Relaxed structures: CrAl12

In CrAl12, every Al atom was replaced by Zn, Ga, In or Sn. Each began in the structure of CrAl12, and the atoms and the lattice relaxed within its symmetry.

CrAl12 (Im-3), relaxed in vdW-DF3-opt2 (Quantum ESPRESSO):
{"group": "Im-3", "cell": {"a": 7.516}, "sites": [["Al", "24g", 0, 0.3052, 0.1843], ["Cr", "2a", 0, 0, 0]]}

CrAl12 (Im-3), relaxed in AM05 (VASP):
{"group": "Im-3", "cell": {"a": 7.447}, "sites": [["Al", "24g", 0, 0.3056, 0.1833], ["Cr", "2a", 0, 0, 0]]}

CrAl12 (Im-3), relaxed in HSE06 (our DFT code):
{"group": "Im-3", "cell": {"a": 7.464}, "sites": [["Al", "24g", 0, 0.3046, 0.184], ["Cr", "2a", 0, 0, 0]]}

CrAl12 (Im-3), relaxed in HSE12s (our DFT code):
{"group": "Im-3", "cell": {"a": 7.456}, "sites": [["Al", "24g", 0, 0.3048, 0.184], ["Cr", "2a", 0, 0, 0]]}

CrZn12 (Im-3), spin-polarized, not the ground state, relaxed in HSE06 (our DFT code) (doubtful):
{"group": "Im-3", "cell": {"a": 7.452}, "sites": [["Cr", "2a", 0, 0, 0], ["Zn", "24g", 0, 0.3116, 0.1878]]}

CrZn12 (Im-3), spin-polarized, not the ground state, relaxed in HSE12s (our DFT code) (doubtful):
{"group": "Im-3", "cell": {"a": 7.502}, "sites": [["Cr", "2a", 0, 0, 0], ["Zn", "24g", 0, 0.312, 0.188]]}

CrGa12 (Im-3), relaxed in vdW-DF3-opt2 (Quantum ESPRESSO):
{"group": "Im-3", "cell": {"a": 7.571}, "sites": [["Cr", "2a", 0, 0, 0], ["Ga", "24g", 0, 0.3061, 0.188]]}

CrGa12 (Im-3), relaxed in HSE06 (our DFT code):
{"group": "Im-3", "cell": {"a": 7.53}, "sites": [["Cr", "2a", 0, 0, 0], ["Ga", "24g", 0, 0.3067, 0.1868]]}

CrGa12 (Im-3), relaxed in HSE12s (our DFT code):
{"group": "Im-3", "cell": {"a": 7.534}, "sites": [["Cr", "2a", 0, 0, 0], ["Ga", "24g", 0, 0.3088, 0.1851]]}

CrIn12 (Im-3), spin-polarized, not the ground state, relaxed in r2SCAN (our DFT code):
{"group": "Im-3", "cell": {"a": 8.658}, "sites": [["Cr", "2a", 0, 0, 0], ["In", "24g", 0, 0.3096, 0.185]]}

CrIn12 (Im-3), spin-polarized, not the ground state, relaxed in HSE06 (our DFT code):
{"group": "Im-3", "cell": {"a": 8.722}, "sites": [["Cr", "2a", 0, 0, 0], ["In", "24g", 0, 0.3111, 0.1843]]}

CrIn12 (Im-3), spin-polarized, not the ground state, relaxed in HSE12s (our DFT code) (doubtful):
{"group": "Im-3", "cell": {"a": 8.733}, "sites": [["Cr", "2a", 0, 0, 0], ["In", "24g", 0, 0.3114, 0.1845]]}

CrSn12 (Im-3), spin-polarized, relaxed in AM05 (VASP):
{"group": "Im-3", "cell": {"a": 8.709}, "sites": [["Cr", "2a", 0, 0, 0], ["Sn", "24g", 0, 0.3071, 0.1805]]}

CrSn12 (Im-3), spin-polarized, relaxed in r2SCAN (our DFT code):
{"group": "Im-3", "cell": {"a": 8.817}, "sites": [["Cr", "2a", 0, 0, 0], ["Sn", "24g", 0, 0.3071, 0.1813]]}

CrSn12 (Im-3), spin-polarized, relaxed in HSE06 (our DFT code):
{"group": "Im-3", "cell": {"a": 8.816}, "sites": [["Cr", "2a", 0, 0, 0], ["Sn", "24g", 0, 0.3099, 0.1828]]}

CrSn12 (Im-3), spin-polarized, relaxed in HSE12s (our DFT code) (doubtful):
{"group": "Im-3", "cell": {"a": 8.822}, "sites": [["Cr", "2a", 0, 0, 0], ["Sn", "24g", 0, 0.311, 0.1842]]}

CrZn12 (Im-3), held on the lattice of CrAl12, spin-polarized, relaxed in PBEsol (our DFT code):
{"group": "Im-3", "cell": {"a": 7.458}, "sites": [["Cr", "2a", 0, 0, 0], ["Zn", "24g", 0, 0.3064, 0.189]]}

CrZn12 (Im-3), held on the lattice of CrAl12, spin-polarized, relaxed in r2SCAN (our DFT code) (doubtful):
{"group": "Im-3", "cell": {"a": 7.454}, "sites": [["Cr", "2a", 0, 0, 0], ["Zn", "24g", 0, 0.3067, 0.1929]]}

CrZn12 (Im-3), held on the lattice of CrAl12, spin-polarized, relaxed in HSE06 (our DFT code) (doubtful):
{"group": "Im-3", "cell": {"a": 7.464}, "sites": [["Cr", "2a", 0, 0, 0], ["Zn", "24g", 0, 0.3114, 0.1879]]}

CrZn12 (Im-3), held on the lattice of CrAl12, spin-polarized, relaxed in HSE12s (our DFT code) (doubtful):
{"group": "Im-3", "cell": {"a": 7.456}, "sites": [["Cr", "2a", 0, 0, 0], ["Zn", "24g", 0, 0.3122, 0.1876]]}
